Relaxed crystal structures

CuAu2GeP2 (Cmmm), relaxed in r2SCAN+rVV10:
{"group": "Cmmm", "cell": {"a": 3.156, "b": 17.132, "c": 3.907}, "sites": [["Cu", "2a", 0, 0, 0], ["Au", "4i", 0, 0.3758, 0], ["Ge", "2c", 0.5, 0, 0.5], ["P", "4j", 0, 0.2927, 0.5]]}

CuAu2GeP2 (R-3m), relaxed in r2SCAN+rVV10:
{"group": "R-3m", "cell": {"a": 3.633, "c": 63.126}, "sites": [["Au", "3a", 0, 0, 0], ["Au", "3b", 0, 0, 0.5], ["Au", "6c", 0, 0, 0.4248], ["P", "6c", 0, 0, 0.0367], ["Ge", "6c", 0, 0, 0.3868], ["P", "6c", 0, 0, 0.4617], ["Cu", "6c", 0, 0, 0.14]]}

CuAu2GeP2 (Cc), relaxed in r2SCAN+rVV10:
{"group": "Cc", "cell": {"a": 12.728, "b": 6.014, "c": 6.096, "beta": 96.11}, "sites": [["Au", "4a", 0, 0.7417, 0], ["Ge", "4a", 0.035, 0.123, 0.1337], ["P", "4a", 0.9713, 0.3714, 0.8619], ["P", "4a", 0.2173, 0.1998, 0.1305], ["Au", "4a", 0.2373, 0.4805, 0.4121], ["Cu", "4a", 0.3082, 0.0328, 0.4301]]}

CuAu2GeP2 (Pc), relaxed in r2SCAN+rVV10:
{"group": "Pc", "cell": {"a": 35.915, "b": 6.016, "c": 6.056, "beta": 89.72}, "sites": [["P", "2a", 0, 0.2652, 0.87], ["P", "2a", 0.0589, 0.3625, 0.8305], ["Au", "2a", 0.0715, 0.747, 0.9491], ["P", "2a", 0.084, 0.1311, 0.0697], ["Ge", "2a", 0.149, 0.8761, 0.5116], ["Au", "2a", 0.1614, 0.2592, 0.6353], ["P", "2a", 0.1732, 0.6268, 0.7657], ["Ge", "2a", 0.2382, 0.3774, 0.2124], ["Au", "2a", 0.2509, 0.7593, 0.3368], ["P", "2a", 0.2624, 0.1275, 0.4665], ["Ge", "2a", 0.3273, 0.8772, 0.9129], ["Au", "2a", 0.3401, 0.2591, 0.0373], ["P", "2a", 0.3516, 0.6275, 0.1669], ["Ge", "2a", 0.4164, 0.3772, 0.6131], ["Au", "2a", 0.4293, 0.7591, 0.7376], ["P", "2a", 0.4407, 0.1274, 0.8672], ["Ge", "2a", 0.5056, 0.8775, 0.3137], ["Au", "2a", 0.5188, 0.2589, 0.4386], ["P", "2a", 0.5299, 0.6284, 0.568], ["Ge", "2a", 0.5945, 0.3787, 1.0052], ["Au", "2a", 0.6082, 0.7597, 0.1307], ["P", "2a", 0.6199, 0.1301, 0.2589], ["P", "2a", 0.6804, 0.8678, 0.6992], ["Au", "2a", 0.6926, 0.2537, 0.8181], ["P", "2a", 0.7056, 0.6348, 0.9379], ["P", "2a", 0.7638, 0.736, 0.8826], ["Cu", "2a", 0.7862, 0.0014, 0.1288], ["Cu", "2a", 0.7923, 0.4974, 0.1283], ["Au", "2a", 0.8364, 0.2411, 0.8774], ["Au", "2a", 0.8397, 0.7514, 0.8752], ["Cu", "2a", 0.8819, -0.0017, 0.1257], ["Cu", "2a", 0.8819, 0.5021, 0.1256], ["Au", "2a", 0.9241, 0.2488, 0.8762], ["Au", "2a", 0.9274, 0.759, 0.874], ["Cu", "2a", 0.9777, 0.0002, 0.122], ["Cu", "2a", 0.9716, 0.4982, 0.1235]]}

CuAu2GeP2 (Pc), relaxed in r2SCAN+rVV10:
{"group": "Pc", "cell": {"a": 23.479, "b": 6.101, "c": 6.077, "beta": 83.87}, "sites": [["P", "2a", 0, 0.3712, 0.83], ["Au", "2a", 0.0198, 0.7494, 0.9428], ["P", "2a", 0.0362, 0.1341, 0.0532], ["Ge", "2a", 0.1366, 0.877, 0.4622], ["Au", "2a", 0.1544, 0.2588, 0.5779], ["P", "2a", 0.172, 0.6245, 0.7014], ["Ge", "2a", 0.2722, 0.3788, 0.112], ["Au", "2a", 0.2908, 0.7588, 0.2288], ["P", "2a", 0.3073, 0.1254, 0.3518], ["Ge", "2a", 0.4075, 0.8788, 0.7628], ["Au", "2a", 0.4267, 0.2585, 0.8795], ["P", "2a", 0.4427, 0.6259, 0.0027], ["Ge", "2a", 0.5425, 0.3805, 0.4084], ["Au", "2a", 0.5627, 0.7593, 0.526], ["P", "2a", 0.5786, 0.1277, 0.6483], ["P", "2a", 0.6733, 0.8695, 0.0581], ["Au", "2a", 0.6925, 0.2497, 0.1728], ["P", "2a", 0.7128, 0.6356, 0.2715], ["Cu", "2a", 0.7905, 0.8038, 0.4061], ["Cu", "2a", 0.7847, 0.2006, 0.4938], ["Au", "2a", 0.8651, 0.0323, 0.1659], ["Au", "2a", 0.8303, 0.4634, 0.1835], ["Cu", "2a", 0.9073, 0.3013, 0.8604], ["Cu", "2a", 0.9056, 0.6996, 0.9398]]}

CuAu2GeP2 (Pc), relaxed in r2SCAN+rVV10:
{"group": "Pc", "cell": {"a": 35.047, "b": 6.108, "c": 6.126, "beta": 90.79}, "sites": [["P", "2a", 0, 0.266, 0.87], ["P", "2a", 0.0635, 0.8721, 0.7662], ["Au", "2a", 0.0749, 0.4933, 0.3638], ["P", "2a", 0.0914, 0.8545, 0.4499], ["Ge", "2a", 0.1584, 0.8842, 0.4407], ["Au", "2a", 0.1689, 0.2615, 0.5682], ["P", "2a", 0.1789, 0.6265, 0.6996], ["Ge", "2a", 0.246, 0.3777, 0.1589], ["Au", "2a", 0.2583, 0.7586, 0.2847], ["P", "2a", 0.2693, 0.1253, 0.4161], ["Ge", "2a", 0.336, 0.8785, 0.8747], ["Au", "2a", 0.3483, 0.2588, 0.0008], ["P", "2a", 0.3591, 0.6257, 0.1321], ["Ge", "2a", 0.4258, 0.3785, 0.5911], ["Au", "2a", 0.4382, 0.7586, 0.7172], ["P", "2a", 0.4488, 0.1255, 0.8485], ["Ge", "2a", 0.5155, 0.8789, 0.307], ["Au", "2a", 0.5283, 0.259, 0.4336], ["P", "2a", 0.539, 0.6276, 0.5646], ["Ge", "2a", 0.6056, 0.3788, 0.0169], ["Au", "2a", 0.6179, 0.7558, 0.144], ["P", "2a", 0.6276, 0.1184, 0.276], ["P", "2a", 0.6895, 0.1497, 0.2688], ["Au", "2a", 0.7057, 0.5116, 0.3502], ["P", "2a", 0.7174, 0.1262, 0.9519], ["P", "2a", 0.7786, 0.2718, 1.3468], ["Cu", "2a", 0.8029, 0.4977, 0.097], ["Cu", "2a", 0.7818, 1.0498, 0.0377], ["Au", "2a", 0.8483, 0.7594, 0.8574], ["Au", "2a", 0.8449, 0.2394, 0.8522], ["Cu", "2a", 0.8894, 0.4974, 0.1068], ["Cu", "2a", 0.8897, 0.0027, 0.1072], ["Au", "2a", 0.9344, 0.7589, 0.862], ["Au", "2a", 0.9308, 0.2416, 0.8563], ["Cu", "2a", 0.9772, 0.4975, 0.12], ["Cu", "2a", 0.999, 1.0618, 0.1916]]}

Cu3Au6Ge3SiP5 (Pc), no spin, relaxed in r2SCAN+rVV10:
{"group": "Pc", "cell": {"a": 35.155, "b": 6.166, "c": 6.097, "beta": 88.37}, "sites": [["P", "2a", 0, 0.7818, 0.87], ["P", "2a", 0.061, 0.8749, 0.8903], ["Au", "2a", 0.0718, 0.485, 0.4871], ["Si", "2a", 0.085, 0.8403, 0.5544], ["Ge", "2a", 0.153, 0.8857, 0.5208], ["Au", "2a", 0.1646, 0.2612, 0.6445], ["P", "2a", 0.1743, 0.6267, 0.7715], ["Ge", "2a", 0.241, 0.3786, 0.2163], ["Au", "2a", 0.2534, 0.7581, 0.3379], ["P", "2a", 0.264, 0.1239, 0.4656], ["Ge", "2a", 0.3306, 0.8796, 0.9084], ["Au", "2a", 0.3428, 0.2583, 0.0304], ["P", "2a", 0.3532, 0.6242, 0.1581], ["Ge", "2a", 0.4198, 0.3796, 0.6014], ["Au", "2a", 0.432, 0.7583, 0.7234], ["P", "2a", 0.4424, 0.1241, 0.8511], ["Ge", "2a", 0.509, 0.88, 0.2943], ["Au", "2a", 0.5214, 0.2587, 0.4166], ["P", "2a", 0.5319, 0.6255, 0.5441], ["Ge", "2a", 0.5985, 0.3787, -0.014], ["Au", "2a", 0.6112, 0.7549, 0.1079], ["P", "2a", 0.6211, 0.118, 0.2354], ["Si", "2a", 0.6844, 0.1716, 0.1976], ["Au", "2a", 0.6957, 0.5315, 0.2444], ["P", "2a", 0.7076, 0.1177, 0.8618], ["P", "2a", 0.7684, 0.2173, 0.8823], ["Cu", "2a", 0.7803, 0.4886, 0.1453], ["Cu", "2a", 0.7989, 1.009, 0.1374], ["Au", "2a", 0.8374, 0.725, 0.889], ["Au", "2a", 0.8438, 0.252, 0.8767], ["Cu", "2a", 0.8844, 0.4923, 0.128], ["Cu", "2a", 0.8843, 0.0088, 0.1279], ["Au", "2a", 0.9251, 0.7483, 0.8789], ["Au", "2a", 0.9316, 0.2757, 0.8672], ["Cu", "2a", 0.9895, 0.4889, 0.1074], ["Cu", "2a", 0.9697, 1.0069, 0.1175]]}

CuAu2GeP2 (P-1), relaxed in r2SCAN+rVV10:
{"group": "P-1", "cell": {"a": 4.699, "b": 4.663, "c": 59.224, "alpha": 87.25, "beta": 90.61, "gamma": 81.52}, "sites": [["Au", "1a", 0, 0, 0], ["Au", "2i", 0.2593, 0.2167, 0.0428], ["Au", "2i", 0.5348, 0.4468, 0.085], ["Au", "2i", 0.8334, 0.6831, 0.1296], ["Au", "2i", 0.1194, -0.036, 0.1756], ["Au", "2i", 0.4373, 0.2062, 0.221], ["Au", "2i", 0.7219, 0.4856, 0.2667], ["Au", "2i", 0.0392, 0.7279, 0.3121], ["Au", "2i", 0.3142, 0.0106, 0.3576], ["P", "2i", 0.6044, 0.3525, 0.0138], ["P", "2i", 0.8967, 0.6254, 0.0287], ["P", "2i", 0.6296, 0.817, 0.0562], ["P", "2i", 0.9188, 0.087, 0.0716], ["P", "2i", 0.1444, 0.7921, 0.099], ["Ge", "2i", 0.4544, 0.081, 0.1155], ["P", "2i", 0.1919, 0.3003, 0.145], ["Ge", "2i", 0.4991, 0.5964, 0.1608], ["P", "2i", 0.7452, 0.3078, 0.1904], ["Ge", "2i", 0.0561, 0.5988, 0.2064], ["P", "2i", 0.7961, 0.8206, 0.236], ["Ge", "2i", 0.1015, 0.118, 0.2519], ["P", "2i", 0.3473, 0.8294, 0.2815], ["Ge", "2i", 0.6577, 0.1204, 0.2975], ["P", "2i", 0.3991, 0.3428, 0.3273], ["Ge", "2i", 0.6996, 0.6467, 0.3428], ["P", "2i", -0.0455, 0.3709, 0.3729], ["P", "2i", 0.2036, 0.6758, 0.3878], ["Au", "2i", 0.6325, 0.364, 0.4035], ["Cu", "2i", 0.938, 0.8699, 0.4166], ["Cu", "2i", 0.1521, 0.3328, 0.4257], ["Au", "2i", 0.4581, 0.7699, 0.4361], ["Cu", "2i", 0.7083, 0.2222, 0.4472], ["Cu", "2i", 0.9551, 0.6819, 0.4574], ["Au", "2i", 0.2194, 0.1319, 0.468], ["Cu", "2i", 0.4889, 0.5872, 0.4793], ["Cu", "2i", 0.7291, 0.0489, 0.489], ["Au", "1g", 0, 0.5, 0.5]]}

AuP2 (C2/c), relaxed in r2SCAN+rVV10:
{"group": "C2/c", "cell": {"a": 7.267, "b": 6.11, "c": 6.128, "beta": 125.96}, "sites": [["Au", "4c", 0.25, 0.25, 0], ["P", "8f", 0.3179, 0.6298, 0.1652]]}

CuAu2GeP2 (P21/c), relaxed in r2SCAN+rVV10:
{"group": "P2_1/c", "cell": {"a": 11.645, "b": 12.209, "c": 6.094, "beta": 92.6}, "sites": [["Cu", "4e", 0.024, 0.0562, 0.1679], ["Cu", "4e", 0.0737, 0.5784, 0.9648], ["Au", "4e", 0.1191, 0.7326, 0.2754], ["Au", "4e", 0.1366, 0.2468, 0.242], ["Au", "4e", 0.3632, 0.6305, 0.1347], ["Au", "4e", 0.3723, 0.1299, 0.1257], ["Ge", "4e", 0.3247, 0.5595, 0.5071], ["Ge", "4e", 0.3339, 0.0587, 0.4965], ["P", "4e", 0.1303, 0.599, 0.5704], ["P", "4e", 0.1365, 0.1019, 0.5028], ["P", "4e", 0.4023, 0.6856, 0.7666], ["P", "4e", 0.4097, 0.186, 0.7583]]}
